Relaxed crystal structures

MgHg2CdTe4 (I-42m), relaxed in HSE06+D3:
{"group": "I-42m", "cell": {"a": 6.431, "c": 12.788}, "sites": [["Mg", "2a", 0, 0, 0], ["Hg", "4d", 0, 0.5, 0.25], ["Cd", "2b", 0, 0, 0.5], ["Te", "8i", 0.2468, 0.2468, 0.1232]]}

Cu2MgSnTe4 (I-42m), relaxed in HSE06+D3:
{"group": "I-42m", "cell": {"a": 6.136, "c": 12.14}, "sites": [["Cu", "4d", 0, 0.5, 0.25], ["Mg", "2a", 0, 0, 0], ["Sn", "2b", 0, 0, 0.5], ["Te", "8i", 0.2501, 0.2501, 0.1385]]}

AgMg2AlTe4 (I-42m), relaxed in HSE06+D3:
{"group": "I-42m", "cell": {"a": 6.326, "c": 12.234}, "sites": [["Ag", "2a", 0, 0, 0], ["Mg", "4d", 0, 0.5, 0.25], ["Al", "2b", 0, 0, 0.5], ["Te", "8i", 0.2376, 0.2376, 0.3788]]}
